Relaxed surfaces of NiRhSb6 (C2/m)

Miller indices refer to the conventional cell with roughly a = 13.2 Å, b = 9.3 Å, c = 9.3 Å, beta = 134.9°. A slab's termination, or an adsorbate's site, needn't be the most stable one. Unless it was free, the lattice is the bulk crystal's, which may come from another functional.

A (010) slab (4 Ni, 4 Rh and 24 Sb atoms), relaxed in r2SCAN with the first 16 atoms held:
32
Lattice="9.2466 0 0 -0.0012 9.2491 0 0 0 22.1621" pbc="T T F"
Sb 0.044 1.451 5.983
Sb 9.202 7.798 5.983
Sb 3.24 0.05 6.286
Sb 6.006 9.199 6.286
Ni 2.277 2.254 6.935
Rh 6.986 2.261 6.874
Rh 2.26 6.988 6.874
Ni 6.968 6.995 6.935
Sb 4.6 3.159 7.521
Sb 4.646 6.09 7.521
Sb 1.45 4.592 7.569
Sb 7.795 4.657 7.569
Sb 7.779 1.417 9.107
Sb 1.511 1.469 9.107
Sb 1.467 7.833 9.107
Sb 7.734 7.78 9.107
Sb 4.597 3.154 10.479
Sb 4.648 6.095 10.479
Sb 1.453 4.586 10.57
Sb 7.792 4.663 10.57
Ni 2.333 2.323 11.327
Ni 6.912 6.926 11.327
Rh 6.924 2.342 11.404
Rh 2.322 6.907 11.404
Sb 3.261 0.043 11.831
Sb 5.984 9.206 11.831
Sb 0.037 1.429 12.294
Sb 9.209 7.82 12.294
Sb 3.093 3.042 13.691
Sb 5.997 3.314 13.663
Sb 3.249 5.936 13.663
Sb 6.152 6.207 13.691

A (010) slab (4 Ni, 4 Rh and 24 Sb atoms), relaxed in r2SCAN with the first 16 atoms held:
32
Lattice="9.2466 0 0 -0.0012 9.2491 0 0 0 22.1621" pbc="T T F"
Sb 3.113 3.103 5.925
Sb 6.021 3.259 5.946
Sb 3.224 5.99 5.946
Sb 6.132 6.146 5.925
Sb 0.03 1.415 7.361
Sb 9.216 7.834 7.361
Sb 3.265 0.046 7.815
Sb 5.981 9.203 7.815
Ni 2.311 2.312 8.237
Rh 6.935 2.312 8.237
Rh 2.311 6.937 8.237
Ni 6.934 6.937 8.237
Sb 4.591 3.131 9.107
Sb 1.448 4.592 9.058
Sb 7.798 4.658 9.058
Sb 4.655 6.118 9.107
Sb 1.461 1.431 10.462
Sb 7.826 1.44 10.512
Sb 1.419 7.809 10.512
Sb 7.784 7.818 10.462
Sb 4.597 3.157 12.121
Sb 1.45 4.582 12.07
Sb 7.796 4.668 12.07
Sb 4.648 6.092 12.121
Ni 2.266 2.236 12.646
Ni 6.98 7.013 12.646
Rh 6.992 2.262 12.744
Rh 2.253 6.987 12.744
Sb 3.239 0.047 13.294
Sb 6.006 9.202 13.294
Sb 0.046 1.451 13.635
Sb 9.199 7.798 13.635

A (010) slab with H added as an adsorbate (1 H, 4 Ni, 4 Rh and 24 Sb atoms), relaxed in r2SCAN with the first 16 atoms held:
33
Lattice="9.2466 0 0 -0.0012 9.2491 0 0 0 22.1621" pbc="T T F"
Sb 3.113 3.103 5.925
Sb 6.021 3.259 5.946
Sb 3.224 5.99 5.946
Sb 6.132 6.146 5.925
Sb 0.03 1.415 7.361
Sb 9.216 7.834 7.361
Sb 3.265 0.046 7.815
Sb 5.981 9.203 7.815
Ni 2.311 2.312 8.237
Rh 6.935 2.312 8.237
Rh 2.311 6.937 8.237
Ni 6.934 6.937 8.237
Sb 4.591 3.131 9.107
Sb 1.448 4.592 9.058
Sb 7.798 4.658 9.058
Sb 4.655 6.118 9.107
Sb 7.806 7.844 10.447
Sb 1.459 1.44 10.492
Sb 7.824 1.458 10.508
Sb 1.447 7.824 10.507
Sb 4.596 3.168 12.12
Sb 1.451 4.602 12.091
Sb 7.796 4.694 12.094
Sb 4.658 6.108 12.12
Ni 6.985 7.036 12.637
Ni 2.276 2.259 12.671
Rh 2.265 7.006 12.743
Rh 6.963 2.32 12.835
Sb 6 9.221 13.243
Sb 3.235 0.061 13.35
Sb 0.071 1.467 13.645
Sb 9.2 7.834 13.622
H 6.568 2.917 14.26

A (010) slab with H added as an adsorbate (1 H, 4 Ni, 4 Rh and 24 Sb atoms), relaxed in r2SCAN with the first 16 atoms held:
33
Lattice="9.2466 0 0 -0.0012 9.2491 0 0 0 22.1621" pbc="T T F"
Sb 0.044 1.451 5.983
Sb 9.202 7.798 5.983
Sb 3.24 0.05 6.286
Sb 6.006 9.199 6.286
Ni 2.277 2.254 6.935
Rh 6.986 2.261 6.874
Rh 2.26 6.988 6.874
Ni 6.968 6.995 6.935
Sb 4.6 3.159 7.521
Sb 4.646 6.09 7.521
Sb 1.45 4.592 7.569
Sb 7.795 4.657 7.569
Sb 7.779 1.417 9.107
Sb 1.511 1.469 9.107
Sb 1.467 7.833 9.107
Sb 7.734 7.78 9.107
Sb 4.589 3.141 10.501
Sb 4.636 6.086 10.499
Sb 1.432 4.579 10.567
Sb 7.791 4.656 10.566
Ni 2.304 2.317 11.316
Rh 6.946 2.33 11.399
Rh 2.301 6.892 11.407
Ni 6.906 6.921 11.359
Sb 3.237 0.039 11.842
Sb 5.974 9.214 11.817
Sb 9.197 7.789 12.346
Sb 0.039 1.553 12.544
Sb 5.961 3.289 13.641
Sb 3.027 3.021 13.68
Sb 3.134 5.942 13.714
Sb 6.057 6.156 13.669
H 9.111 7.553 14.047

A (010) slab with S added as an adsorbate (4 Ni, 4 Rh, 1 S and 24 Sb atoms), relaxed in r2SCAN with the first 16 atoms held:
33
Lattice="9.2466 0 0 -0.0012 9.2491 0 0 0 22.1621" pbc="T T F"
Sb 0.044 1.451 5.983
Sb 9.202 7.798 5.983
Sb 3.24 0.05 6.286
Sb 6.006 9.199 6.286
Ni 2.277 2.254 6.935
Rh 6.986 2.261 6.874
Rh 2.26 6.988 6.874
Ni 6.968 6.995 6.935
Sb 4.6 3.159 7.521
Sb 4.646 6.09 7.521
Sb 1.45 4.592 7.569
Sb 7.795 4.657 7.569
Sb 7.779 1.417 9.107
Sb 1.511 1.469 9.107
Sb 1.467 7.833 9.107
Sb 7.734 7.78 9.107
Sb 4.6 3.151 10.505
Sb 4.646 6.099 10.505
Sb 1.461 4.583 10.569
Sb 7.784 4.667 10.569
Ni 2.348 2.32 11.364
Rh 6.916 2.349 11.41
Rh 2.33 6.9 11.41
Ni 6.897 6.929 11.364
Sb 3.269 0.033 11.853
Sb 5.976 9.216 11.853
Sb 0.038 1.467 12.244
Sb 9.208 7.782 12.244
Sb 3.147 3.089 13.699
Sb 6.053 3.262 13.735
Sb 3.193 5.987 13.735
Sb 6.098 6.16 13.699
S 0 0 14.226

A (010) slab with S added as an adsorbate (4 Ni, 4 Rh, 1 S and 24 Sb atoms), relaxed in r2SCAN with the first 16 atoms held:
33
Lattice="9.2466 0 0 -0.0012 9.2491 0 0 0 22.1621" pbc="T T F"
Sb 3.113 3.103 5.925
Sb 6.021 3.259 5.946
Sb 3.224 5.99 5.946
Sb 6.132 6.146 5.925
Sb 0.03 1.415 7.361
Sb 9.216 7.834 7.361
Sb 3.265 0.046 7.815
Sb 5.981 9.203 7.815
Ni 2.311 2.312 8.237
Rh 6.935 2.312 8.237
Rh 2.311 6.937 8.237
Ni 6.934 6.937 8.237
Sb 4.591 3.131 9.107
Sb 1.448 4.592 9.058
Sb 7.798 4.658 9.058
Sb 4.655 6.118 9.107
Sb 1.514 1.411 10.48
Sb 7.878 1.457 10.496
Sb 7.796 7.829 10.462
Sb 1.478 7.786 10.552
Sb 7.78 4.666 12.037
Sb 4.566 3.128 12.121
Sb 1.444 4.546 12.12
Sb 4.6 6.082 12.089
Ni 6.936 7.024 12.634
Ni 2.261 2.186 12.693
Rh 6.995 2.277 12.733
Rh 2.252 6.947 12.824
Sb 5.914 0.012 13.238
Sb 3.107 0.012 13.632
Sb 9.17 7.925 13.603
Sb 0.02 1.58 13.739
S 6.947 7.593 14.837

A (100) slab (4 Ni, 4 Rh and 24 Sb atoms), relaxed in r2SCAN with the first 12 atoms held:
32
Lattice="9.2466 0 0 0 9.2698 0 0 0 22.2055" pbc="T T F"
Sb 1.449 1.496 10.345
Sb 1.449 7.773 10.345
Sb 7.799 1.496 10.411
Sb 7.799 7.773 10.411
Sb 3.156 4.635 11.795
Sb 6.135 4.635 11.847
Sb 4.656 1.448 11.871
Sb 4.656 7.822 11.871
Rh 2.312 2.317 12.69
Ni 6.935 2.317 12.69
Rh 2.312 6.952 12.69
Ni 6.935 6.952 12.69
Sb 7.915 0 7.187
Sb 1.568 0 7.3
Sb 0.156 3.246 7.565
Sb 0.156 6.023 7.565
Rh 7.071 2.278 8.143
Rh 7.071 6.991 8.143
Ni 2.341 2.272 8.206
Ni 2.341 6.997 8.206
Sb 4.66 1.45 8.835
Sb 3.222 4.635 8.774
Sb 6.151 4.635 8.803
Sb 4.66 7.819 8.835
Sb 9.188 3.274 13.118
Sb 9.188 5.996 13.118
Sb 1.342 0 13.468
Sb 7.761 0 13.636
Sb 3.273 3.19 15.01
Sb 6.164 3.17 14.971
Sb 3.273 6.08 15.01
Sb 6.164 6.099 14.971

A (100) slab (4 Ni, 4 Rh and 24 Sb atoms), relaxed in r2SCAN with the first 16 atoms held:
32
Lattice="9.2466 0 0 0 9.2698 0 0 0 22.2055" pbc="T T F"
Sb 7.915 0 5.937
Sb 1.568 0 6.05
Sb 0.156 3.246 6.315
Sb 0.156 6.023 6.315
Rh 7.071 2.278 6.893
Rh 7.071 6.991 6.893
Ni 2.341 2.272 6.956
Ni 2.341 6.997 6.956
Sb 3.222 4.635 7.524
Sb 4.66 1.45 7.585
Sb 6.151 4.635 7.553
Sb 4.66 7.819 7.585
Sb 1.449 1.496 9.095
Sb 1.449 7.773 9.095
Sb 7.799 1.496 9.161
Sb 7.799 7.773 9.161
Sb 3.162 4.635 10.51
Sb 6.094 4.635 10.544
Sb 4.653 1.455 10.587
Sb 4.653 7.815 10.587
Ni 6.907 2.341 11.34
Ni 6.907 6.928 11.34
Rh 2.327 2.325 11.432
Rh 2.327 6.945 11.432
Sb 9.179 3.272 11.845
Sb 9.179 5.998 11.845
Sb 1.343 0 12.212
Sb 7.747 0 12.331
Sb 3.306 3.192 13.741
Sb 6.199 3.169 13.665
Sb 3.306 6.078 13.741
Sb 6.199 6.101 13.665

A (100) slab (4 Ni, 4 Rh and 24 Sb atoms), relaxed in r2SCAN with the first 16 atoms held:
32
Lattice="9.2466 0 0 0 9.2698 0 0 0 22.2055" pbc="T T F"
Sb 3.273 3.19 5.946
Sb 3.273 6.08 5.946
Sb 6.164 3.17 5.984
Sb 6.164 6.099 5.984
Sb 7.761 0 7.319
Sb 1.342 0 7.487
Sb 9.188 3.274 7.837
Sb 9.188 5.996 7.837
Rh 2.312 2.317 8.265
Ni 6.935 2.317 8.265
Rh 2.312 6.952 8.265
Ni 6.935 6.952 8.265
Sb 4.656 1.448 9.084
Sb 6.135 4.635 9.108
Sb 4.656 7.822 9.084
Sb 3.156 4.635 9.161
Sb 7.798 1.452 10.484
Sb 7.798 7.818 10.484
Sb 1.423 1.448 10.552
Sb 1.423 7.822 10.552
Sb 4.652 1.45 12.098
Sb 6.143 4.635 12.137
Sb 4.652 7.82 12.098
Sb 3.213 4.635 12.159
Ni 2.324 2.264 12.692
Ni 2.324 7.005 12.692
Rh 7.069 2.27 12.756
Rh 7.069 6.999 12.756
Sb 0.145 3.246 13.315
Sb 0.145 6.023 13.315
Sb 1.562 0 13.628
Sb 7.907 0 13.718

A (100) slab with H added as an adsorbate (1 H, 4 Ni, 4 Rh and 24 Sb atoms), relaxed in r2SCAN with the first 16 atoms held:
33
Lattice="9.2466 0 0 0 9.2698 0 0 0 22.2055" pbc="T T F"
Sb 7.915 0 5.937
Sb 1.568 0 6.05
Sb 0.156 3.246 6.315
Sb 0.156 6.023 6.315
Rh 7.071 2.278 6.893
Rh 7.071 6.991 6.893
Ni 2.341 2.272 6.956
Ni 2.341 6.997 6.956
Sb 3.222 4.635 7.524
Sb 4.66 1.45 7.585
Sb 6.151 4.635 7.553
Sb 4.66 7.819 7.585
Sb 1.449 1.496 9.095
Sb 1.449 7.773 9.095
Sb 7.799 1.496 9.161
Sb 7.799 7.773 9.161
Sb 3.159 4.635 10.514
Sb 6.088 4.635 10.538
Sb 4.644 1.444 10.587
Sb 4.644 7.826 10.587
Ni 6.902 2.323 11.334
Ni 6.902 6.947 11.334
Rh 2.324 2.32 11.429
Rh 2.324 6.95 11.429
Sb 9.177 3.261 11.849
Sb 9.177 6.008 11.849
Sb 1.393 0 12.416
Sb 7.616 0 12.532
Sb 6.203 3.146 13.653
Sb 3.301 3.179 13.732
Sb 3.301 6.091 13.732
Sb 6.203 6.124 13.653
H 1.571 0 14.122

A (100) slab with H added as an adsorbate (1 H, 4 Ni, 4 Rh and 24 Sb atoms), relaxed in r2SCAN with the first 16 atoms held:
33
Lattice="9.2466 0 0 0 9.2698 0 0 0 22.2055" pbc="T T F"
Sb 3.273 3.19 5.946
Sb 3.273 6.08 5.946
Sb 6.164 3.17 5.984
Sb 6.164 6.099 5.984
Sb 7.761 0 7.319
Sb 1.342 0 7.487
Sb 9.188 3.274 7.837
Sb 9.188 5.996 7.837
Rh 2.312 2.317 8.265
Ni 6.935 2.317 8.265
Rh 2.312 6.952 8.265
Ni 6.935 6.952 8.265
Sb 4.656 1.448 9.084
Sb 6.135 4.635 9.108
Sb 4.656 7.822 9.084
Sb 3.156 4.635 9.161
Sb 7.785 1.445 10.504
Sb 1.406 1.467 10.54
Sb 1.389 7.841 10.537
Sb 7.776 7.822 10.481
Sb 4.622 1.443 12.123
Sb 6.117 4.621 12.136
Sb 4.616 7.81 12.125
Sb 3.185 4.633 12.165
Ni 2.288 2.266 12.692
Ni 2.288 6.999 12.68
Rh 7.037 2.269 12.774
Rh 7.001 6.959 12.841
Sb 0.114 6.007 13.261
Sb 0.111 3.229 13.37
Sb 1.522 9.259 13.618
Sb 7.89 0.011 13.72
H 6.446 6.558 14.282

A (100) slab with S added as an adsorbate (4 Ni, 4 Rh, 1 S and 24 Sb atoms), relaxed in r2SCAN with the first 16 atoms held:
33
Lattice="9.2466 0 0 0 9.2698 0 0 0 22.2055" pbc="T T F"
Sb 7.915 0 5.937
Sb 1.568 0 6.05
Sb 0.156 3.246 6.315
Sb 0.156 6.023 6.315
Rh 7.071 2.278 6.893
Rh 7.071 6.991 6.893
Ni 2.341 2.272 6.956
Ni 2.341 6.997 6.956
Sb 3.222 4.635 7.524
Sb 4.66 1.45 7.585
Sb 6.151 4.635 7.553
Sb 4.66 7.819 7.585
Sb 1.449 1.496 9.095
Sb 1.449 7.773 9.095
Sb 7.799 1.496 9.161
Sb 7.799 7.773 9.161
Sb 3.156 4.632 10.504
Sb 4.646 1.461 10.588
Sb 6.096 4.632 10.553
Sb 4.647 7.804 10.587
Rh 2.324 2.332 11.435
Ni 6.899 2.349 11.368
Rh 2.324 6.933 11.434
Ni 6.9 6.915 11.367
Sb 9.185 3.273 11.89
Sb 9.186 5.985 11.864
Sb 7.748 9.266 12.234
Sb 1.444 9.267 12.297
Sb 6.15 3.176 13.678
Sb 6.15 6.086 13.675
Sb 3.252 3.182 13.777
Sb 3.252 6.085 13.776
S 9.172 9.267 14.24

A (100) slab with S added as an adsorbate (4 Ni, 4 Rh, 1 S and 24 Sb atoms), relaxed in r2SCAN with the first 16 atoms held:
33
Lattice="9.2466 0 0 0 9.2698 0 0 0 22.2055" pbc="T T F"
Sb 3.273 3.19 5.946
Sb 3.273 6.08 5.946
Sb 6.164 3.17 5.984
Sb 6.164 6.099 5.984
Sb 7.761 0 7.319
Sb 1.342 0 7.487
Sb 9.188 3.274 7.837
Sb 9.188 5.996 7.837
Rh 2.312 2.317 8.265
Ni 6.935 2.317 8.265
Rh 2.312 6.952 8.265
Ni 6.935 6.952 8.265
Sb 4.656 1.448 9.084
Sb 6.135 4.635 9.108
Sb 4.656 7.822 9.084
Sb 3.156 4.635 9.161
Sb 1.413 1.442 10.55
Sb 7.784 1.386 10.473
Sb 7.831 7.761 10.499
Sb 1.446 7.794 10.587
Sb 4.639 1.444 12.067
Sb 3.209 4.641 12.144
Sb 6.138 4.617 12.136
Sb 4.671 7.798 12.108
Rh 7.04 2.231 12.749
Ni 2.303 2.276 12.695
Ni 2.347 6.974 12.73
Rh 7.099 6.968 12.765
Sb 0.063 3.302 13.28
Sb 0.159 6.12 13.571
Sb 1.485 0.023 13.695
Sb 7.812 9.26 13.771
S 1.716 2.328 14.885

A (100) slab with S added as an adsorbate (4 Ni, 4 Rh, 1 S and 24 Sb atoms), relaxed in r2SCAN with the first 16 atoms held:
33
Lattice="9.2466 0 0 0 9.2698 0 0 0 22.2055" pbc="T T F"
Sb 7.915 0 5.937
Sb 1.568 0 6.05
Sb 0.156 3.246 6.315
Sb 0.156 6.023 6.315
Rh 7.071 2.278 6.893
Rh 7.071 6.991 6.893
Ni 2.341 2.272 6.956
Ni 2.341 6.997 6.956
Sb 3.222 4.635 7.524
Sb 4.66 1.45 7.585
Sb 6.151 4.635 7.553
Sb 4.66 7.819 7.585
Sb 1.449 1.496 9.095
Sb 1.449 7.773 9.095
Sb 7.799 1.496 9.161
Sb 7.799 7.773 9.161
Sb 3.13 4.635 10.504
Sb 6.066 4.635 10.527
Sb 4.62 1.449 10.588
Sb 4.62 7.82 10.588
Rh 2.298 2.298 11.433
Ni 6.876 2.317 11.351
Rh 2.298 6.972 11.433
Ni 6.876 6.952 11.351
Sb 9.164 3.271 11.842
Sb 9.164 5.999 11.842
Sb 7.67 0 12.275
Sb 1.477 0 12.596
Sb 6.164 2.774 13.74
Sb 3.315 3.176 13.731
Sb 3.315 6.094 13.731
Sb 6.164 6.496 13.74
S 6.416 0 14.378

A (10-1) slab (4 Ni, 4 Rh and 24 Sb atoms), relaxed in r2SCAN with the first 12 atoms held:
32
Lattice="9.2491 0 0 0 9.2698 0 0 0 22.1701" pbc="T T F"
Rh 2.313 2.317 9.514
Ni 6.937 2.317 9.514
Rh 2.313 6.952 9.514
Ni 6.937 6.952 9.514
Sb 6.094 4.635 10.314
Sb 9.217 3.138 10.377
Sb 3.208 4.635 10.358
Sb 9.217 6.131 10.377
Sb 6.119 1.448 11.793
Sb 6.119 7.822 11.793
Sb 3.132 1.448 11.857
Sb 3.132 7.822 11.857
Sb 1.376 3.205 7.196
Sb 7.711 3.184 7.231
Sb 1.376 6.065 7.196
Sb 7.711 6.086 7.231
Sb 4.662 1.414 8.668
Sb 4.662 7.856 8.668
Sb 7.827 0 8.934
Sb 1.294 0 9.147
Sb 5.986 4.635 13.346
Sb 9.24 3.166 13.41
Sb 3.087 4.635 13.385
Sb 9.24 6.104 13.41
Ni 2.296 2.256 13.994
Ni 2.296 7.013 13.994
Rh 6.842 2.266 14.066
Rh 6.842 7.004 14.066
Sb 1.342 0 14.56
Sb 7.823 0 14.746
Sb 4.505 1.453 14.947
Sb 4.505 7.817 14.947

A (10-1) slab (4 Ni, 4 Rh and 24 Sb atoms), relaxed in r2SCAN with the first 16 atoms held:
32
Lattice="9.2491 0 0 0 9.2698 0 0 0 22.1701" pbc="T T F"
Sb 1.376 3.205 5.946
Sb 1.376 6.065 5.946
Sb 7.711 3.184 5.981
Sb 7.711 6.086 5.981
Sb 4.662 1.414 7.418
Sb 4.662 7.856 7.418
Sb 7.827 0 7.684
Sb 1.294 0 7.897
Rh 2.313 2.317 8.264
Ni 6.937 2.317 8.264
Rh 2.313 6.952 8.264
Ni 6.937 6.952 8.264
Sb 9.217 3.138 9.127
Sb 3.208 4.635 9.108
Sb 6.094 4.635 9.064
Sb 9.217 6.131 9.127
Sb 3.26 1.429 10.531
Sb 6.151 1.446 10.496
Sb 3.26 7.841 10.531
Sb 6.151 7.824 10.496
Sb 0.034 3.166 12.14
Sb 3.126 4.635 12.105
Sb 6.02 4.635 12.079
Sb 0.034 6.104 12.14
Ni 2.354 2.248 12.666
Ni 2.354 7.022 12.666
Rh 6.88 2.262 12.775
Rh 6.88 7.008 12.775
Sb 1.389 0 13.21
Sb 7.869 0 13.449
Sb 4.547 1.453 13.654
Sb 4.547 7.817 13.654

A (10-1) slab (4 Ni, 4 Rh and 24 Sb atoms), relaxed in r2SCAN with the first 16 atoms held:
32
Lattice="9.2491 0 0 0 9.2698 0 0 0 22.1701" pbc="T T F"
Sb 4.505 1.453 5.973
Sb 4.505 7.817 5.973
Sb 7.823 0 6.174
Sb 1.342 0 6.36
Ni 2.296 2.256 6.926
Rh 6.842 2.266 6.854
Ni 2.296 7.013 6.926
Rh 6.842 7.004 6.854
Sb 9.24 3.166 7.51
Sb 3.087 4.635 7.535
Sb 9.24 6.104 7.51
Sb 5.986 4.635 7.575
Sb 3.132 1.448 9.063
Sb 6.119 1.448 9.127
Sb 3.132 7.822 9.063
Sb 6.119 7.822 9.127
Sb 9.168 3.16 10.495
Sb 9.168 6.11 10.495
Sb 3.131 4.635 10.553
Sb 6.03 4.635 10.555
Ni 6.907 2.341 11.316
Ni 6.907 6.929 11.316
Rh 2.242 2.321 11.384
Rh 2.242 6.949 11.384
Sb 1.226 0 11.716
Sb 7.756 0 12.031
Sb 4.618 1.421 12.218
Sb 4.618 7.849 12.218
Sb 7.632 3.18 13.636
Sb 7.632 6.09 13.636
Sb 1.297 3.205 13.695
Sb 1.297 6.064 13.695

A (10-1) slab with H added as an adsorbate (1 H, 4 Ni, 4 Rh and 24 Sb atoms), relaxed in r2SCAN with the first 16 atoms held:
33
Lattice="9.2491 0 0 0 9.2698 0 0 0 22.1701" pbc="T T F"
Sb 1.376 3.205 5.946
Sb 1.376 6.065 5.946
Sb 7.711 3.184 5.981
Sb 7.711 6.086 5.981
Sb 4.662 1.414 7.418
Sb 4.662 7.856 7.418
Sb 7.827 0 7.684
Sb 1.294 0 7.897
Rh 2.313 2.317 8.264
Ni 6.937 2.317 8.264
Rh 2.313 6.952 8.264
Ni 6.937 6.952 8.264
Sb 9.217 3.138 9.127
Sb 3.208 4.635 9.108
Sb 6.094 4.635 9.064
Sb 9.217 6.131 9.127
Sb 3.251 1.424 10.523
Sb 6.141 1.414 10.48
Sb 6.142 7.808 10.486
Sb 3.253 7.83 10.552
Sb 0.015 3.15 12.146
Sb 3.117 4.616 12.121
Sb 6.013 4.607 12.106
Sb 0.022 6.09 12.147
Ni 2.337 2.228 12.665
Ni 2.332 6.995 12.685
Rh 6.864 2.235 12.765
Rh 6.898 6.95 12.866
Sb 1.365 9.251 13.202
Sb 7.856 9.255 13.432
Sb 4.535 1.42 13.641
Sb 4.512 7.795 13.656
H 7.194 6.296 14.284

A (10-1) slab with H added as an adsorbate (1 H, 4 Ni, 4 Rh and 24 Sb atoms), relaxed in r2SCAN with the first 16 atoms held:
33
Lattice="9.2491 0 0 0 9.2698 0 0 0 22.1701" pbc="T T F"
Sb 4.505 1.453 5.973
Sb 4.505 7.817 5.973
Sb 7.823 0 6.174
Sb 1.342 0 6.36
Ni 2.296 2.256 6.926
Rh 6.842 2.266 6.854
Ni 2.296 7.013 6.926
Rh 6.842 7.004 6.854
Sb 9.24 3.166 7.51
Sb 3.087 4.635 7.535
Sb 9.24 6.104 7.51
Sb 5.986 4.635 7.575
Sb 3.132 1.448 9.063
Sb 6.119 1.448 9.127
Sb 3.132 7.822 9.063
Sb 6.119 7.822 9.127
Sb 9.185 3.137 10.489
Sb 3.152 4.635 10.538
Sb 9.185 6.133 10.489
Sb 6.044 4.635 10.553
Ni 6.922 2.329 11.299
Ni 6.922 6.941 11.299
Rh 2.263 2.323 11.378
Rh 2.263 6.947 11.378
Sb 1.305 0 12.165
Sb 4.626 1.419 12.192
Sb 4.626 7.851 12.192
Sb 7.686 0 12.324
Sb 7.646 3.156 13.617
Sb 7.646 6.114 13.617
Sb 1.317 3.216 13.673
Sb 1.317 6.053 13.673
H 1.496 0 13.874

A (10-1) slab with S added as an adsorbate (4 Ni, 4 Rh, 1 S and 24 Sb atoms), relaxed in r2SCAN with the first 16 atoms held:
33
Lattice="9.2491 0 0 0 9.2698 0 0 0 22.1701" pbc="T T F"
Sb 4.505 1.453 5.973
Sb 4.505 7.817 5.973
Sb 7.823 0 6.174
Sb 1.342 0 6.36
Ni 2.296 2.256 6.926
Rh 6.842 2.266 6.854
Ni 2.296 7.013 6.926
Rh 6.842 7.004 6.854
Sb 9.24 3.166 7.51
Sb 3.087 4.635 7.535
Sb 9.24 6.104 7.51
Sb 5.986 4.635 7.575
Sb 3.132 1.448 9.063
Sb 6.119 1.448 9.127
Sb 3.132 7.822 9.063
Sb 6.119 7.822 9.127
Sb 9.216 3.165 10.505
Sb 9.216 6.105 10.505
Sb 3.178 4.635 10.558
Sb 6.08 4.635 10.563
Ni 6.939 2.343 11.325
Ni 6.939 6.927 11.325
Rh 2.299 2.334 11.404
Rh 2.299 6.936 11.404
Sb 7.8 0 11.827
Sb 1.352 0 11.955
Sb 4.668 1.429 12.248
Sb 4.668 7.84 12.248
Sb 7.675 3.189 13.64
Sb 7.675 6.081 13.64
Sb 1.324 3.215 13.705
Sb 1.324 6.055 13.705
S 9.082 0 13.946

A (10-1) slab with S added as an adsorbate (4 Ni, 4 Rh, 1 S and 24 Sb atoms), relaxed in r2SCAN with the first 16 atoms held:
33
Lattice="9.2491 0 0 0 9.2698 0 0 0 22.1701" pbc="T T F"
Sb 1.376 3.205 5.946
Sb 1.376 6.065 5.946
Sb 7.711 3.184 5.981
Sb 7.711 6.086 5.981
Sb 4.662 1.414 7.418
Sb 4.662 7.856 7.418
Sb 7.827 0 7.684
Sb 1.294 0 7.897
Rh 2.313 2.317 8.264
Ni 6.937 2.317 8.264
Rh 2.313 6.952 8.264
Ni 6.937 6.952 8.264
Sb 9.217 3.138 9.127
Sb 3.208 4.635 9.108
Sb 6.094 4.635 9.064
Sb 9.217 6.131 9.127
Sb 3.255 1.418 10.541
Sb 6.184 1.472 10.534
Sb 3.288 7.818 10.525
Sb 6.178 7.852 10.507
Sb 0.009 3.166 12.104
Sb 3.13 4.638 12.098
Sb 6.043 4.676 12.113
Sb 0.043 6.124 12.139
Ni 2.335 2.222 12.687
Ni 2.385 7.007 12.688
Rh 6.893 2.3 12.845
Rh 6.901 7.058 12.793
Sb 1.353 9.205 13.288
Sb 4.565 1.307 13.63
Sb 7.801 0.037 13.693
Sb 4.558 7.684 13.755
S 2.343 1.665 14.875

A (10-1) slab with S added as an adsorbate (4 Ni, 4 Rh, 1 S and 24 Sb atoms), relaxed in r2SCAN with the first 16 atoms held:
33
Lattice="9.2491 0 0 0 9.2698 0 0 0 22.1701" pbc="T T F"
Sb 4.505 1.453 5.973
Sb 4.505 7.817 5.973
Sb 7.823 0 6.174
Sb 1.342 0 6.36
Ni 2.296 2.256 6.926
Rh 6.842 2.266 6.854
Ni 2.296 7.013 6.926
Rh 6.842 7.004 6.854
Sb 9.24 3.166 7.51
Sb 3.087 4.635 7.535
Sb 9.24 6.104 7.51
Sb 5.986 4.635 7.575
Sb 3.132 1.448 9.063
Sb 6.119 1.448 9.127
Sb 3.132 7.822 9.063
Sb 6.119 7.822 9.127
Sb 9.157 3.139 10.481
Sb 3.111 4.635 10.544
Sb 9.157 6.13 10.481
Sb 6.001 4.635 10.55
Ni 6.901 2.339 11.308
Ni 6.901 6.931 11.308
Rh 2.222 2.315 11.371
Rh 2.222 6.954 11.371
Sb 1.251 0 12.029
Sb 4.609 1.42 12.192
Sb 4.609 7.849 12.192
Sb 7.642 0 12.308
Sb 7.732 3.167 13.608
Sb 7.732 6.103 13.608
Sb 1.362 2.879 13.798
Sb 1.362 6.391 13.798
S 1.478 0 14.446
